Relaxed structures from a DFT study of these cases:
- isopropoxodimethylaluminium adsorbed on a full inhibitor layer of bis(dimethylamino)dimethylsilane (bound by SiMe2(NMe2)2 + H* → SiC4H12N* + C2H7N; 1.8 per nm²) on amorphous Al2O3 with 7.2 OH per nm²
- the reaction O-H* + AlMe2(OiPr) → O-AlMe(OiPr)* + CH4 (AlMe2(OiPr) = isopropoxodimethylaluminium) at a full inhibitor layer of bis(dimethylamino)dimethylsilane (bound by SiMe2(NMe2)2 + H* → SiC4H12N* + C2H7N; 1.8 per nm²) on amorphous Al2O3 with 7.2 OH per nm²
- the reaction O-H* + AlMe2(OiPr) → O-AlMe2* + iPrOH (AlMe2(OiPr) = isopropoxodimethylaluminium) at a full inhibitor layer of bis(dimethylamino)dimethylsilane (bound by SiMe2(NMe2)2 + H* → SiC4H12N* + C2H7N; 1.8 per nm²) on amorphous Al2O3 with 7.2 OH per nm²
- the reaction O-[C4H12NSi]* + AlMe2(OiPr) → O-AlMe(OiPr)* + [C4H12NSi]Me (AlMe2(OiPr) = isopropoxodimethylaluminium) at a full inhibitor layer of bis(dimethylamino)dimethylsilane (bound by SiMe2(NMe2)2 + H* → SiC4H12N* + C2H7N; 1.8 per nm²) on amorphous Al2O3 with 7.2 OH per nm²
- isopropoxodimethylaluminium adsorbed on a full inhibitor layer of bis(dimethylamino)dimethylsilane (bound by SiMe2(NMe2)2 + H* → SiC4H12N* + C2H7N; 1.8 per nm²), less one molecule per cell, on amorphous Al2O3 with 7.2 OH per nm²
- the reaction O-H* + AlMe2(OiPr) → O-AlMe(OiPr)* + CH4 (AlMe2(OiPr) = isopropoxodimethylaluminium) at a full inhibitor layer of bis(dimethylamino)dimethylsilane (bound by SiMe2(NMe2)2 + H* → SiC4H12N* + C2H7N; 1.8 per nm²), less one molecule per cell, on amorphous Al2O3 with 7.2 OH per nm²
- the reaction O-H* + AlMe2(OiPr) → O-AlMe2* + iPrOH (AlMe2(OiPr) = isopropoxodimethylaluminium) at a full inhibitor layer of bis(dimethylamino)dimethylsilane (bound by SiMe2(NMe2)2 + H* → SiC4H12N* + C2H7N; 1.8 per nm²), less one molecule per cell, on amorphous Al2O3 with 7.2 OH per nm²
- the reaction O-[C4H12NSi]* + AlMe2(OiPr) → O-AlMe(OiPr)* + [C4H12NSi]Me (AlMe2(OiPr) = isopropoxodimethylaluminium) at a full inhibitor layer of bis(dimethylamino)dimethylsilane (bound by SiMe2(NMe2)2 + H* → SiC4H12N* + C2H7N; 1.8 per nm²), less one molecule per cell, on amorphous Al2O3 with 7.2 OH per nm²

They can include metastable forms and reference structures, such as a clean host or a free molecule. Learned potentials proposed many of the starting structures, and made any amorphous part.

A slab (Al37C13H49N2O62Si2), relaxed in r2SCAN+rVV10 with the first 52 atoms held:
165
Lattice="10.3634 0 0 -0.0736 10.699 0 0 0 30" pbc="T T F"
H 0.559 4.656 6
H 9.607 0.713 6.199
H 5.632 10.403 6.731
O 0.467 5.129 6.829
O 9.748 10.666 6.761
H 9.216 6.821 7.071
O 5.081 10.394 7.52
H 5.85 3.325 7.611
H 1.074 0.032 7.696
O 8.667 6.339 7.703
O 9.895 2.857 7.856
O 7.309 9.059 7.923
O 7.394 1.112 8.008
O 5.21 2.731 8.013
O 2.407 3.369 8.13
Al 9.449 4.684 8.081
Al 1.776 5.05 8.104
O 2.843 6.349 8.106
Al 8.641 10.293 8.097
O 1.708 0.529 8.281
Al 1.059 2.227 8.485
Al 5.694 1.061 8.626
O 7.882 4.029 8.639
O 9.609 8.793 8.656
Al 8.473 2.212 8.85
Al 5.698 9.097 8.78
Al 8.071 7.672 8.858
O 3.776 9.044 9.201
Al 3.864 3.176 9.336
O 0.419 4.942 9.326
O 9.387 0.712 9.424
Al 3.141 7.388 9.432
O 4.031 1.361 9.509
O 6.329 7.542 9.528
Al 2.936 10.63 9.5
O 5.972 10.427 9.972
Al 6.879 4.149 10.114
O 0.801 2.328 10.245
O 5.134 4.168 10.174
Al 10.305 8.272 10.16
O 1.593 7.613 10.329
O 9.011 7.104 10.36
O 7.605 2.534 10.503
O 2.728 4.054 10.619
Al 0.226 0.58 10.739
O 4.096 6.629 10.674
Al 0.954 4.024 10.781
O 1.936 10.629 10.955
O 7.274 5.504 11.122
Al 5.875 6.843 11.183
O 9.971 9.604 11.252
Al 4.009 4.947 11.604
Al 5.878 10.122 11.644
Al 8.895 5.936 11.701
O 10.048 4.54 11.946
Al 8.011 1.814 12.085
Al 1.987 7.27 12.09
O 9.739 1.327 12.202
O 6.361 8.455 12.209
O 4.382 10.524 12.52
O 6.881 0.556 12.572
O 2.477 5.649 12.568
O 5.238 5.964 12.619
O 0.254 7.397 12.647
Al 2.544 10.378 12.691
O 4.508 3.563 12.757
Al 10.089 9.103 12.894
O 2.71 8.536 13.091
O 7.633 3.132 13.169
O 2.312 1.405 13.34
O 8.598 5.897 13.515
O 0.862 10.215 13.532
Al 0.389 1.191 13.698
Al 3.495 2.579 13.821
Al 6.008 3.343 13.76
Al 9.646 4.332 13.795
Al 7.06 8.529 13.895
O 8.807 8.579 13.939
Al 5.35 0.228 14.055
O 0.306 2.904 14.303
Al 2.259 5.359 14.308
Al 5.122 6.166 14.318
Al 9.935 7.011 14.447
O 5.081 1.913 14.483
O 0.533 5.486 14.53
H 1.249 3.246 14.606
O 2.622 3.734 14.784
O 6.485 7.153 14.814
O 6.649 10.037 14.811
O 9.386 0.922 14.907
O 6.029 4.719 14.914
O 3.484 6.59 14.866
Al 2.808 8.338 15.007
O 3.94 9.932 14.954
Al 7.637 5.606 15.099
O 0.939 8.021 15.166
O 8.643 4.089 15.349
Al 8.065 10.675 15.721
Al 9.257 2.494 15.886
O 8.842 6.713 15.947
H 3.932 10.023 15.923
H 0.781 8.308 16.075
H 8.543 7.581 16.31
O 7.834 1.513 16.677
O 8.435 9.318 16.732
H 5.479 3.198 16.802
O 2.852 8.568 16.764
H 4.019 4.792 16.932
H 0.853 3.07 17.028
H 2.603 5.829 17.049
H 4.812 1.641 17.247
O 0.059 2.548 17.157
H 5.195 7.886 17.394
H 8.994 9.456 17.503
C 5.399 2.483 17.621
C 3.295 5.216 17.626
H 7.025 4.683 17.844
H 8.788 4.813 18.014
H 2.575 1.64 18.099
Si 7.078 1.899 18.137
H 2.748 4.382 18.072
H 0.273 10.282 18.091
H 6.387 6.841 18.19
C 5.457 7.395 18.332
H 4.838 2.941 18.433
H 10.266 8.555 18.396
Al 2.462 9.001 18.373
C 7.863 4.527 18.531
H 1.104 6.332 18.617
C 0.544 9.397 18.68
H 6.309 10.326 18.748
Si 4.099 6.273 18.92
N 7.889 3.149 18.979
H 5.657 8.179 19.067
O 3.55 10.123 19.121
C 7.062 0.364 19.183
C 2.459 1.561 19.182
H 7.977 10.606 19.265
H 1.457 1.179 19.38
H 7.723 5.208 19.382
H 9.941 3.142 19.476
H 2.522 2.569 19.607
C 1.474 6.552 19.617
N 2.743 7.327 19.551
H 4.499 1.162 19.663
H 0.31 9.632 19.724
C 3.53 0.661 19.783
C 8.967 2.914 19.924
H 5.424 4.485 19.971
H 0.721 7.139 20.143
H 6.704 0.587 20.191
H 8.982 1.872 20.241
H 1.618 5.609 20.156
C 4.703 5.218 20.344
H 8.827 3.539 20.817
H 3.894 4.658 20.821
C 3.048 7.794 20.926
H 4.012 8.297 20.943
H 5.209 5.805 21.113
H 2.288 8.51 21.243
C 3.304 0.498 21.282
H 2.32 0.063 21.482
H 3.052 6.954 21.626
H 3.994 10.556 21.726
H 3.347 1.471 21.778

A slab (Al37C8H34NO62Si), relaxed in r2SCAN+rVV10 with the first 52 atoms held:
143
Lattice="10.3634 0 0 -0.0736 10.699 0 0 0 30" pbc="T T F"
H 0.559 4.656 6
H 9.607 0.713 6.199
H 5.632 10.403 6.731
O 0.467 5.129 6.829
O 9.748 10.666 6.761
H 9.216 6.821 7.071
O 5.081 10.394 7.52
H 5.85 3.325 7.611
H 1.074 0.032 7.696
O 8.667 6.339 7.703
O 9.895 2.857 7.856
O 7.309 9.059 7.923
O 7.394 1.112 8.008
O 5.21 2.731 8.013
O 2.407 3.369 8.13
Al 9.449 4.684 8.081
Al 1.776 5.05 8.104
O 2.843 6.349 8.106
Al 8.641 10.293 8.097
O 1.708 0.529 8.281
Al 1.059 2.227 8.485
Al 5.694 1.061 8.626
O 7.882 4.029 8.639
O 9.609 8.793 8.656
Al 8.473 2.212 8.85
Al 5.698 9.097 8.78
Al 8.071 7.672 8.858
O 3.776 9.044 9.201
Al 3.864 3.176 9.336
O 0.419 4.942 9.326
O 9.387 0.712 9.424
Al 3.141 7.388 9.432
O 4.031 1.361 9.509
O 6.329 7.542 9.528
Al 2.936 10.63 9.5
O 5.972 10.427 9.972
Al 6.879 4.149 10.114
O 0.801 2.328 10.245
O 5.134 4.168 10.174
Al 10.305 8.272 10.16
O 1.593 7.613 10.329
O 9.011 7.104 10.36
O 7.605 2.534 10.503
O 2.728 4.054 10.619
Al 0.226 0.58 10.739
O 4.096 6.629 10.674
Al 0.954 4.024 10.781
O 1.936 10.629 10.955
O 7.274 5.504 11.122
Al 5.875 6.843 11.183
O 9.971 9.604 11.252
Al 4.009 4.947 11.604
Al 5.883 10.115 11.637
Al 8.894 5.934 11.703
O 10.053 4.543 11.952
Al 8.011 1.815 12.088
Al 1.987 7.263 12.082
O 9.739 1.327 12.21
O 6.371 8.451 12.198
O 4.387 10.54 12.484
O 6.877 0.551 12.58
O 2.48 5.648 12.576
O 5.233 5.976 12.622
O 0.259 7.406 12.649
Al 2.556 10.396 12.689
O 4.513 3.567 12.761
Al 10.102 9.114 12.897
O 2.718 8.536 13.062
O 7.628 3.12 13.178
O 2.313 1.425 13.331
O 8.608 5.913 13.516
O 0.873 10.229 13.537
Al 0.393 1.208 13.709
Al 3.496 2.591 13.829
Al 6.009 3.345 13.774
Al 9.67 4.348 13.81
Al 7.068 8.515 13.88
Al 5.374 0.244 14.017
O 8.817 8.602 13.95
O 0.316 2.915 14.326
Al 2.271 5.36 14.322
Al 5.127 6.16 14.325
Al 9.947 7.023 14.447
O 5.079 1.916 14.49
O 0.546 5.501 14.535
H 1.249 3.249 14.645
O 2.643 3.744 14.811
O 6.492 7.154 14.812
O 6.641 10.008 14.799
O 9.387 0.938 14.923
O 6.041 4.725 14.904
O 3.489 6.587 14.883
Al 2.828 8.345 14.943
O 3.926 9.962 14.869
Al 7.637 5.619 15.105
O 0.958 8.038 15.15
O 8.646 4.114 15.343
Al 8.055 10.666 15.685
H 3.904 10.077 15.834
Al 9.14 2.496 15.892
O 8.857 6.729 15.944
H 0.781 8.382 16.033
H 8.57 7.58 16.336
O 7.634 1.522 16.521
O 2.918 8.637 16.684
O 8.515 9.396 16.778
H 4.526 1.129 16.937
H 4.907 4.679 17.156
O 10.15 2.512 17.289
H 0.442 3.204 17.383
H 5.586 8.297 17.377
H 9.061 9.601 17.541
H 5.368 10.395 17.464
C 5.168 0.723 17.721
H 4.222 3.15 17.688
H 7.315 5.181 17.727
Si 6.709 1.747 17.915
C 4.938 3.926 17.952
N 6.271 3.383 18.112
H 5.309 6.731 18.142
H 6.874 7.55 18.323
C 5.794 7.702 18.267
Al 2.662 8.74 18.332
C 7.247 4.383 18.484
H 8.243 3.946 18.581
H 0.151 8.353 18.567
H 0.534 10.082 18.64
H 4.601 0.687 18.656
H 4.598 4.402 18.883
C 0.856 9.088 18.972
H 7.926 0.067 19.239
C 7.777 1.148 19.313
H 8.762 1.619 19.277
H 6.981 4.875 19.429
C 5.281 8.369 19.534
O 3.887 8.596 19.485
H 5.775 9.347 19.641
H 0.768 9.062 20.058
H 7.32 1.354 20.283
H 5.117 6.559 20.687
C 5.594 7.539 20.767
H 6.671 7.393 20.876
H 5.215 8.031 21.663

A slab (Al37C9H38NO62Si), relaxed in r2SCAN+rVV10 with the first 52 atoms held:
148
Lattice="10.3634 0 0 -0.0736 10.699 0 0 0 27.5" pbc="T T F"
H 0.559 4.656 6
H 9.607 0.713 6.199
H 5.632 10.403 6.731
O 0.467 5.129 6.829
O 9.748 10.666 6.761
H 9.216 6.821 7.071
O 5.081 10.394 7.52
H 5.85 3.325 7.611
H 1.074 0.032 7.696
O 8.667 6.339 7.703
O 9.895 2.857 7.856
O 7.309 9.059 7.923
O 7.394 1.112 8.008
O 5.21 2.731 8.013
O 2.407 3.369 8.13
Al 9.449 4.684 8.081
Al 1.776 5.05 8.104
O 2.843 6.349 8.106
Al 8.641 10.293 8.097
O 1.708 0.529 8.281
Al 1.059 2.227 8.485
Al 5.694 1.061 8.626
O 7.882 4.029 8.639
O 9.609 8.793 8.656
Al 8.473 2.212 8.85
Al 5.698 9.097 8.78
Al 8.071 7.672 8.858
O 3.776 9.044 9.201
Al 3.864 3.176 9.336
O 0.419 4.942 9.326
O 9.387 0.712 9.424
Al 3.141 7.388 9.432
O 4.031 1.361 9.509
O 6.329 7.542 9.528
Al 2.936 10.63 9.5
O 5.972 10.427 9.972
Al 6.879 4.149 10.114
O 0.801 2.328 10.245
O 5.134 4.168 10.174
Al 10.305 8.272 10.16
O 1.593 7.613 10.329
O 9.011 7.104 10.36
O 7.605 2.534 10.503
O 2.728 4.054 10.619
Al 0.226 0.58 10.739
O 4.096 6.629 10.674
Al 0.954 4.024 10.781
O 1.936 10.629 10.955
O 7.274 5.504 11.122
Al 5.875 6.843 11.183
O 9.971 9.604 11.252
Al 4.009 4.947 11.604
Al 5.931 10.119 11.643
Al 8.879 5.946 11.724
O 10.046 4.558 11.96
Al 8.045 1.815 12.074
Al 1.993 7.266 12.081
O 9.772 1.338 12.205
O 6.376 8.418 12.181
O 4.41 10.525 12.468
O 6.971 0.524 12.552
O 2.471 5.646 12.575
O 5.238 5.962 12.62
O 4.52 3.543 12.74
O 0.262 7.441 12.669
Al 2.567 10.381 12.701
Al 10.083 9.145 12.9
O 2.745 8.523 13.055
O 7.66 3.113 13.184
O 2.315 1.433 13.317
O 0.887 10.224 13.533
O 8.616 5.964 13.564
Al 0.425 1.211 13.699
Al 6.019 3.318 13.736
Al 3.493 2.598 13.82
Al 9.635 4.371 13.817
Al 7.041 8.432 13.856
O 8.789 8.672 13.979
Al 5.246 0.183 14.055
O 0.295 2.914 14.345
Al 2.275 5.364 14.327
Al 5.137 6.113 14.326
Al 9.981 7.023 14.416
O 5.072 1.888 14.487
O 0.548 5.497 14.549
H 1.215 3.258 14.661
O 6.526 9.923 14.727
O 2.652 3.749 14.808
O 9.412 0.896 14.889
O 6.001 4.657 14.901
O 3.509 6.58 14.867
O 6.498 7.104 14.859
Al 2.846 8.345 14.945
O 3.737 10.043 14.87
O 0.996 8.033 15.155
O 8.662 4.123 15.35
Al 7.548 5.571 15.369
Al 8.018 10.593 15.477
Al 9.076 2.456 15.827
H 3.615 10.485 15.803
O 8.97 6.923 16.025
H 0.921 8.131 16.114
O 7.503 1.468 16.211
H 8.674 7.898 16.219
H 6.604 1.755 16.382
H 2.034 1.71 16.543
O 8.503 9.364 16.625
H 1.401 0.062 16.716
O 2.899 8.43 16.736
H 0.706 4.79 17.129
C 2.049 0.814 17.172
H 4.276 2.23 17.166
H 6.313 3.757 17.19
O 7.395 5.49 17.243
N 3.422 0.313 17.297
O 9.876 2.356 17.342
H 5.873 9.283 17.277
H 4.773 5.708 17.486
H 8.395 9.463 17.573
H 0.032 3.097 17.653
C 4.29 1.358 17.83
Al 8.99 6.224 17.785
H 5.316 0.995 17.921
C 6.546 4.538 17.922
Si 3.491 9.346 17.913
C 0.354 5.329 18.013
H 1.613 1.091 18.137
H 1.088 6.129 18.185
C 5.307 9.06 18.187
C 5.253 5.212 18.333
H 5.477 8.005 18.404
H 4.553 4.474 18.731
H 3.966 1.697 18.825
H 8.185 3.399 18.761
H 0.423 4.675 18.889
H 5.722 9.641 19.014
C 7.287 3.925 19.093
H 5.445 5.953 19.112
H 7.714 8.098 19.108
C 8.678 7.587 19.163
H 9.469 8.347 19.166
H 1.452 9.348 19.318
C 2.511 9.131 19.48
H 6.644 3.208 19.608
H 7.558 4.699 19.819
H 2.583 8.101 19.84
H 8.726 7.126 20.157
H 2.867 9.787 20.278

A slab (Al37C9H38NO62Si), relaxed in r2SCAN+rVV10 with the first 52 atoms held:
148
Lattice="10.3634 0 0 -0.0736 10.699 0 0 0 27.5" pbc="T T F"
H 0.559 4.656 6
H 9.607 0.713 6.199
H 5.632 10.403 6.731
O 0.467 5.129 6.829
O 9.748 10.666 6.761
H 9.216 6.821 7.071
O 5.081 10.394 7.52
H 5.85 3.325 7.611
H 1.074 0.032 7.696
O 8.667 6.339 7.703
O 9.895 2.857 7.856
O 7.309 9.059 7.923
O 7.394 1.112 8.008
O 5.21 2.731 8.013
O 2.407 3.369 8.13
Al 9.449 4.684 8.081
Al 1.776 5.05 8.104
O 2.843 6.349 8.106
Al 8.641 10.293 8.097
O 1.708 0.529 8.281
Al 1.059 2.227 8.485
Al 5.694 1.061 8.626
O 7.882 4.029 8.639
O 9.609 8.793 8.656
Al 8.473 2.212 8.85
Al 5.698 9.097 8.78
Al 8.071 7.672 8.858
O 3.776 9.044 9.201
Al 3.864 3.176 9.336
O 0.419 4.942 9.326
O 9.387 0.712 9.424
Al 3.141 7.388 9.432
O 4.031 1.361 9.509
O 6.329 7.542 9.528
Al 2.936 10.63 9.5
O 5.972 10.427 9.972
Al 6.879 4.149 10.114
O 0.801 2.328 10.245
O 5.134 4.168 10.174
Al 10.305 8.272 10.16
O 1.593 7.613 10.329
O 9.011 7.104 10.36
O 7.605 2.534 10.503
O 2.728 4.054 10.619
Al 0.226 0.58 10.739
O 4.096 6.629 10.674
Al 0.954 4.024 10.781
O 1.936 10.629 10.955
O 7.274 5.504 11.122
Al 5.875 6.843 11.183
O 9.971 9.604 11.252
Al 4.009 4.947 11.604
Al 5.899 10.13 11.642
Al 8.891 5.935 11.702
O 10.048 4.541 11.951
Al 8.027 1.818 12.082
Al 1.981 7.263 12.086
O 9.755 1.333 12.214
O 6.364 8.444 12.181
O 4.389 10.533 12.487
O 6.926 0.543 12.56
O 2.474 5.645 12.569
O 5.238 5.966 12.62
O 0.253 7.418 12.665
Al 2.55 10.384 12.697
O 4.52 3.559 12.764
Al 10.082 9.119 12.898
O 2.725 8.528 13.065
O 7.646 3.118 13.189
O 2.305 1.423 13.329
O 8.601 5.923 13.515
O 0.87 10.217 13.538
Al 0.402 1.199 13.714
Al 3.487 2.593 13.823
Al 6.016 3.323 13.778
Al 9.66 4.347 13.804
Al 7.042 8.497 13.853
O 8.793 8.618 13.962
Al 5.269 0.206 14.06
Al 2.267 5.362 14.318
Al 5.128 6.135 14.325
O 0.298 2.905 14.354
O 5.058 1.9 14.501
O 0.543 5.494 14.516
Al 9.943 7.02 14.465
H 1.236 3.25 14.664
O 2.629 3.742 14.801
O 6.487 7.144 14.812
O 6.566 9.981 14.761
O 9.403 0.911 14.935
O 6.047 4.706 14.913
O 3.497 6.578 14.865
Al 2.831 8.339 14.949
O 3.799 10 14.908
Al 7.64 5.63 15.107
O 0.968 8.026 15.173
O 8.658 4.127 15.356
Al 8.001 10.668 15.602
Al 9.157 2.498 15.867
H 3.757 10.372 15.859
O 8.873 6.724 15.959
H 0.913 8.149 16.131
O 7.579 1.554 16.327
H 8.383 8.545 16.29
H 2.449 1.754 16.697
O 2.861 8.412 16.737
O 8.424 9.412 16.738
H 1.624 0.192 16.851
H 6.833 1.826 16.862
H 1.116 4.873 17.156
C 2.356 0.856 17.319
O 10.084 2.448 17.312
N 3.656 0.185 17.446
H 4.753 1.973 17.379
H 5.934 8.827 17.517
H 0.14 3.243 17.642
Al 9.276 6.175 17.62
H 6.816 5.222 17.694
H 1.465 6.465 17.778
C 0.777 5.617 17.885
H 8.9 8.632 17.922
C 4.644 1.088 18.019
Si 3.511 9.192 17.977
H 5.609 0.583 18.11
H 1.947 1.172 18.285
H 7.987 4.048 18.28
C 7.739 5.115 18.282
C 5.248 8.632 18.347
H 5.234 7.55 18.511
O 9.192 7.859 18.528
H 0.96 5.203 18.884
H 4.356 1.446 19.018
H 5.658 9.098 19.248
H 1.392 9.263 19.236
H 7.449 5.364 19.309
H 8.091 10.097 19.425
C 2.427 9.013 19.482
H 7.615 7.685 19.847
H 2.439 7.978 19.835
C 8.646 8.055 19.865
C 8.654 9.537 20.173
H 9.675 9.922 20.195
H 2.748 9.656 20.306
H 9.463 6.183 20.576
C 9.475 7.243 20.833
H 0.146 7.591 20.828
H 8.198 9.713 21.149
H 9.073 7.35 21.842

A slab (Al37C6H30NO61Si), relaxed in r2SCAN+rVV10 with the first 52 atoms held:
136
Lattice="10.3634 0 0 -0.0736 10.699 0 0 0 27.5" pbc="T T F"
H 0.559 4.656 6
H 9.607 0.713 6.199
H 5.632 10.403 6.731
O 0.467 5.129 6.829
O 9.748 10.666 6.761
H 9.216 6.821 7.071
O 5.081 10.394 7.52
H 5.85 3.325 7.611
H 1.074 0.032 7.696
O 8.667 6.339 7.703
O 9.895 2.857 7.856
O 7.309 9.059 7.923
O 7.394 1.112 8.008
O 5.21 2.731 8.013
O 2.407 3.369 8.13
Al 9.449 4.684 8.081
Al 1.776 5.05 8.104
O 2.843 6.349 8.106
Al 8.641 10.293 8.097
O 1.708 0.529 8.281
Al 1.059 2.227 8.485
Al 5.694 1.061 8.626
O 7.882 4.029 8.639
O 9.609 8.793 8.656
Al 8.473 2.212 8.85
Al 5.698 9.097 8.78
Al 8.071 7.672 8.858
O 3.776 9.044 9.201
Al 3.864 3.176 9.336
O 0.419 4.942 9.326
O 9.387 0.712 9.424
Al 3.141 7.388 9.432
O 4.031 1.361 9.509
O 6.329 7.542 9.528
Al 2.936 10.63 9.5
O 5.972 10.427 9.972
Al 6.879 4.149 10.114
O 0.801 2.328 10.245
O 5.134 4.168 10.174
Al 10.305 8.272 10.16
O 1.593 7.613 10.329
O 9.011 7.104 10.36
O 7.605 2.534 10.503
O 2.728 4.054 10.619
Al 0.226 0.58 10.739
O 4.096 6.629 10.674
Al 0.954 4.024 10.781
O 1.936 10.629 10.955
O 7.274 5.504 11.122
Al 5.875 6.843 11.183
O 9.971 9.604 11.252
Al 4.009 4.947 11.604
Al 5.901 10.133 11.646
Al 8.893 5.952 11.698
O 10.028 4.533 11.928
Al 8.035 1.815 12.082
Al 1.967 7.252 12.086
O 9.755 1.32 12.221
O 6.375 8.452 12.193
O 4.395 10.528 12.499
O 6.913 0.565 12.561
O 2.461 5.632 12.564
O 5.23 5.965 12.615
O 0.233 7.389 12.648
Al 2.558 10.361 12.699
O 4.528 3.552 12.764
Al 10.08 9.091 12.898
O 2.722 8.509 13.066
O 7.705 3.103 13.248
O 2.3 1.404 13.334
O 8.559 5.906 13.489
O 0.875 10.188 13.529
Al 0.418 1.169 13.709
Al 9.603 4.337 13.749
Al 3.487 2.579 13.815
Al 6.026 3.313 13.781
Al 7.05 8.511 13.878
O 8.802 8.597 13.982
Al 5.288 0.198 14.079
O 0.243 2.888 14.335
Al 2.232 5.348 14.312
Al 5.098 6.135 14.316
O 5.063 1.899 14.501
O 0.503 5.455 14.493
Al 9.91 7.002 14.505
H 1.2 3.249 14.638
O 2.572 3.711 14.768
O 6.446 7.159 14.804
O 6.608 10.001 14.784
O 6.041 4.709 14.89
O 3.469 6.551 14.865
O 3.814 9.984 14.908
O 9.471 0.857 14.989
Al 2.815 8.325 14.96
Al 7.585 5.691 15.091
O 0.961 7.98 15.174
O 8.666 4.167 15.391
Al 8.059 10.595 15.696
Al 9.159 2.472 15.763
H 3.765 10.352 15.866
O 8.888 6.585 15.956
H 0.9 8.057 16.139
O 7.654 1.562 16.338
H 2.476 1.765 16.684
O 2.844 8.418 16.732
H 8.515 8.568 16.827
H 1.63 0.207 16.855
O 8.497 9.525 16.94
H 6.973 1.845 16.95
O 10.01 3.144 17.147
Al 9.412 5.124 17.069
C 2.373 0.869 17.309
H 1.608 5.71 17.294
N 3.659 0.179 17.427
H 4.794 1.948 17.351
H 5.899 8.784 17.506
H 6.792 5.025 17.564
H 0.22 2.785 17.821
C 0.704 5.784 17.91
C 4.675 1.062 17.989
Si 3.491 9.18 17.986
H 5.626 0.531 18.059
C 7.734 4.985 18.135
H 0.612 6.84 18.191
H 1.989 1.187 18.29
C 5.219 8.602 18.343
H 5.191 7.521 18.503
H 7.675 4.061 18.722
H 0.926 5.243 18.838
H 7.668 5.814 18.849
H 4.414 1.416 18.996
H 5.661 9.051 19.235
H 1.37 9.376 19.253
C 2.392 9.062 19.481
H 2.341 8.029 19.831
H 2.761 9.677 20.306

A slab (Al37C9H38NO62Si), relaxed in r2SCAN+rVV10 with the first 52 atoms held:
148
Lattice="10.3634 0 0 -0.0736 10.699 0 0 0 27.5" pbc="T T F"
H 0.559 4.656 6
H 9.607 0.713 6.199
H 5.632 10.403 6.731
O 0.467 5.129 6.829
O 9.748 10.666 6.761
H 9.216 6.821 7.071
O 5.081 10.394 7.52
H 5.85 3.325 7.611
H 1.074 0.032 7.696
O 8.667 6.339 7.703
O 9.895 2.857 7.856
O 7.309 9.059 7.923
O 7.394 1.112 8.008
O 5.21 2.731 8.013
O 2.407 3.369 8.13
Al 9.449 4.684 8.081
Al 1.776 5.05 8.104
O 2.843 6.349 8.106
Al 8.641 10.293 8.097
O 1.708 0.529 8.281
Al 1.059 2.227 8.485
Al 5.694 1.061 8.626
O 7.882 4.029 8.639
O 9.609 8.793 8.656
Al 8.473 2.212 8.85
Al 5.698 9.097 8.78
Al 8.071 7.672 8.858
O 3.776 9.044 9.201
Al 3.864 3.176 9.336
O 0.419 4.942 9.326
O 9.387 0.712 9.424
Al 3.141 7.388 9.432
O 4.031 1.361 9.509
O 6.329 7.542 9.528
Al 2.936 10.63 9.5
O 5.972 10.427 9.972
Al 6.879 4.149 10.114
O 0.801 2.328 10.245
O 5.134 4.168 10.174
Al 10.305 8.272 10.16
O 1.593 7.613 10.329
O 9.011 7.104 10.36
O 7.605 2.534 10.503
O 2.728 4.054 10.619
Al 0.226 0.58 10.739
O 4.096 6.629 10.674
Al 0.954 4.024 10.781
O 1.936 10.629 10.955
O 7.274 5.504 11.122
Al 5.875 6.843 11.183
O 9.971 9.604 11.252
Al 4.009 4.947 11.604
Al 5.918 10.124 11.646
Al 8.883 5.959 11.709
O 10.025 4.537 11.93
Al 8.041 1.815 12.079
Al 1.974 7.255 12.083
O 9.762 1.324 12.221
O 6.382 8.438 12.2
O 4.409 10.527 12.484
O 6.928 0.559 12.563
O 2.461 5.632 12.56
O 5.231 5.968 12.613
O 0.248 7.408 12.66
Al 2.572 10.364 12.708
O 4.53 3.549 12.75
Al 10.083 9.105 12.903
O 2.738 8.506 13.061
O 7.713 3.102 13.248
O 2.3 1.422 13.322
O 8.569 5.95 13.495
O 0.886 10.196 13.532
Al 0.431 1.18 13.701
Al 9.56 4.371 13.747
Al 3.493 2.587 13.812
Al 6.029 3.327 13.765
Al 7.051 8.47 13.888
O 8.801 8.638 14
Al 5.293 0.201 14.066
Al 2.239 5.342 14.304
Al 5.102 6.13 14.31
O 0.226 2.895 14.354
O 5.073 1.901 14.492
O 0.514 5.444 14.509
Al 9.908 6.988 14.469
H 1.165 3.259 14.644
O 2.592 3.715 14.781
O 6.589 9.974 14.777
O 6 4.695 14.889
O 3.471 6.55 14.86
O 6.429 7.157 14.866
O 3.756 10.036 14.862
O 9.475 0.86 14.978
Al 2.823 8.321 14.951
O 0.978 7.982 15.17
O 8.658 4.172 15.365
Al 7.489 5.693 15.376
Al 8.078 10.551 15.641
Al 9.118 2.472 15.727
H 3.585 10.474 15.769
O 8.976 6.608 15.96
H 0.87 8.066 16.128
O 7.642 1.513 16.31
H 1.833 1.637 16.435
H 1.224 10.641 16.565
O 2.928 8.421 16.727
H 8.576 8.554 16.797
H 6.91 1.778 16.87
O 8.547 9.513 16.908
Al 9.301 5.131 17.038
C 1.859 0.736 17.063
H 4.012 2.29 17.158
O 9.825 3.22 17.199
H 6.18 3.655 17.168
N 3.245 0.332 17.289
O 7.443 5.276 17.268
H 4.854 5.776 17.334
H 5.828 9.459 17.516
C 4.019 1.436 17.845
H 10.318 2.856 17.936
C 6.471 4.435 17.89
Si 3.38 9.377 17.933
H 1.338 0.967 18.006
H 5.052 1.123 18.006
H 1.177 5.921 17.996
C 5.232 5.249 18.213
C 0.168 5.791 18.408
C 5.18 9.21 18.362
H 4.434 4.603 18.585
H 5.398 8.17 18.612
H 9.239 0.329 18.832
H 3.621 1.781 18.812
H 10.213 6.778 18.759
H 7.904 3.153 18.901
H 5.466 5.987 18.983
C 7.052 3.793 19.137
H 1.224 9.24 19.135
H 5.485 9.819 19.216
H 0.271 5.152 19.291
C 2.275 9.125 19.41
H 6.298 3.183 19.64
H 7.384 4.567 19.834
H 2.394 8.115 19.809
C 9.32 0.705 19.851
H 9.904 1.625 19.891
H 8.325 0.903 20.245
H 2.496 9.832 20.215
H 9.735 10.652 20.468
